Relaxed structures: Immm V3B4(001) on I41md TaP(001)

5 cells of V3B4(001) on 4 of TaP(001), with [2-10] along [010]; the film is strained by +0.0% and −1.8% in the plane and +0.5% along its normal. The learned potential PET-MAD placed the film on the substrate, for up to three pairs of terminations. DFT then relaxed up to 6 Å on each side of the interface, with the rest of the substrate held and the rest of the film rigid, and the same atoms of each slab alone.

The interface (40 B, 20 P, 20 Ta and 30 V atoms), relaxed in r2SCAN+rVV10:
110
Lattice="6.6354 0 0 0 6.6354 0 0 0 40.32" pbc="T T F"
P 1.663 1.647 7.294
P 4.98 1.647 7.294
P 1.663 4.965 7.294
P 4.98 4.965 7.294
Ta 0.007 3.304 8.209
Ta 3.325 3.304 8.209
Ta 0.007 6.622 8.209
Ta 3.325 6.622 8.209
P 0.003 1.648 10.148
P 3.32 1.648 10.148
P 0.003 4.966 10.148
P 3.32 4.966 10.148
Ta 1.66 3.307 11.114
Ta 4.978 3.307 11.114
Ta 1.66 6.625 11.114
Ta 4.978 6.625 11.114
P 0 0 12.989
P 3.318 0 12.989
P 0 3.318 12.989
P 3.318 3.318 12.989
Ta 1.659 1.659 13.933
Ta 4.976 1.659 13.933
Ta 1.659 4.976 13.933
Ta 4.976 4.976 13.933
P 1.664 3.334 15.819
P 4.983 3.335 15.825
P 1.654 6.624 15.825
P 4.973 6.624 15.818
Ta 3.318 1.661 16.748
Ta 0.001 1.661 16.751
Ta 0.001 4.981 16.805
Ta 3.318 4.98 16.775
P 5.007 1.627 18.638
P 1.633 1.71 18.641
P 1.637 4.942 18.742
P 5 5.036 18.736
Ta 3.302 0.009 19.449
Ta 3.339 3.326 19.445
Ta 0.133 0.041 19.645
Ta 6.504 3.312 19.636
V 1.398 4.406 21.546
V 5.245 5.641 21.558
V 2.6 0.45 21.725
V 0 1.705 21.719
V 4.037 2.972 21.731
B 6.007 3.709 22.246
B 0.632 6.339 22.24
B 3.318 5.028 22.333
B 4.639 1.011 22.368
B 1.999 2.406 22.366
B 5.962 0.346 23.231
B 0.677 3.071 23.23
B 4.662 4.369 23.224
B 1.975 5.684 23.22
B 3.32 1.71 23.284
V 1.325 1.045 24.133
V 5.314 2.373 24.135
V 2.659 3.71 24.126
V 0.002 5.026 24.093
V 3.977 6.344 24.125
B 5.972 0.372 24.976
B 3.319 1.709 24.996
B 0.666 3.047 24.976
B 4.654 4.366 24.971
B 1.984 5.688 24.97
B 4.649 1.042 25.916
B 1.989 2.377 25.916
B 5.975 3.705 25.913
B 3.319 5.027 25.909
B 0.663 6.35 25.913
V 2.656 0.382 26.596
V 0.001 1.709 26.596
V 3.983 3.036 26.596
V 1.328 4.363 26.596
V 5.31 5.691 26.596
V 4.646 1.044 28.232
V 1.992 2.371 28.232
V 5.973 3.698 28.232
V 3.319 5.026 28.232
V 0.665 6.353 28.232
B 2.655 0.381 28.917
B 0.001 1.708 28.917
B 3.982 3.035 28.917
B 1.328 4.362 28.917
B 5.309 5.689 28.917
B 1.328 1.044 29.848
B 5.309 2.371 29.848
B 2.655 3.699 29.848
B 0.001 5.026 29.848
B 3.982 6.353 29.848
V 5.973 0.381 30.681
V 3.318 1.708 30.681
V 0.664 3.036 30.681
V 4.646 4.363 30.681
V 1.991 5.69 30.681
B 1.328 1.044 31.581
B 5.309 2.371 31.581
B 2.655 3.698 31.581
B 0.001 5.025 31.581
B 3.982 6.352 31.581
B 2.652 0.38 32.548
B 6.633 1.707 32.548
B 3.979 3.034 32.548
B 1.325 4.361 32.548
B 5.306 5.688 32.548
V 4.645 1.043 33.081
V 1.991 2.37 33.081
V 5.972 3.697 33.081
V 3.318 5.024 33.081
V 0.664 6.351 33.081

The strained slab of Immm V3B4(001) alone (40 B and 30 V atoms), relaxed in r2SCAN+rVV10:
70
Lattice="6.6354 0 0 0 6.6354 0 0 0 25.6" pbc="T T F"
V 2.659 0.4 7.091
V 0.005 1.727 7.091
V 3.986 3.054 7.091
V 1.332 4.381 7.091
V 5.313 5.708 7.091
B 4.65 1.063 7.688
B 1.996 2.39 7.688
B 5.977 3.717 7.688
B 3.323 5.044 7.688
B 0.669 6.371 7.688
B 5.977 0.4 8.615
B 3.323 1.727 8.615
B 0.669 3.054 8.615
B 4.65 4.381 8.615
B 1.996 5.708 8.615
V 1.333 1.063 9.509
V 5.314 2.39 9.509
V 2.659 3.717 9.509
V 0.005 5.044 9.509
V 3.987 6.372 9.509
B 5.977 0.4 10.363
B 3.323 1.727 10.363
B 0.669 3.054 10.363
B 4.65 4.381 10.363
B 1.996 5.708 10.363
B 4.65 1.063 11.296
B 1.996 2.39 11.296
B 5.977 3.717 11.296
B 3.323 5.044 11.296
B 0.669 6.372 11.296
V 2.659 0.4 11.98
V 0.005 1.727 11.98
V 3.986 3.054 11.98
V 1.332 4.381 11.98
V 5.314 5.708 11.98
V 4.65 1.062 13.616
V 1.996 2.389 13.616
V 5.977 3.716 13.616
V 3.323 5.043 13.616
V 0.669 6.37 13.616
B 2.659 0.399 14.3
B 0.004 1.726 14.3
B 3.986 3.053 14.3
B 1.332 4.38 14.3
B 5.313 5.707 14.3
B 1.332 1.062 15.232
B 5.313 2.389 15.232
B 2.659 3.716 15.232
B 0.005 5.043 15.232
B 3.986 6.37 15.232
V 5.976 0.399 16.065
V 3.322 1.726 16.065
V 0.668 3.053 16.065
V 4.649 4.38 16.065
V 1.995 5.707 16.065
B 1.331 1.061 16.965
B 5.313 2.388 16.965
B 2.659 3.715 16.965
B 0.004 5.042 16.965
B 3.986 6.369 16.965
B 2.656 0.397 17.932
B 0.002 1.724 17.932
B 3.983 3.051 17.932
B 1.329 4.378 17.932
B 5.31 5.705 17.932
V 4.649 1.061 18.465
V 1.995 2.388 18.465
V 5.976 3.715 18.465
V 3.322 5.042 18.465
V 0.667 6.369 18.465
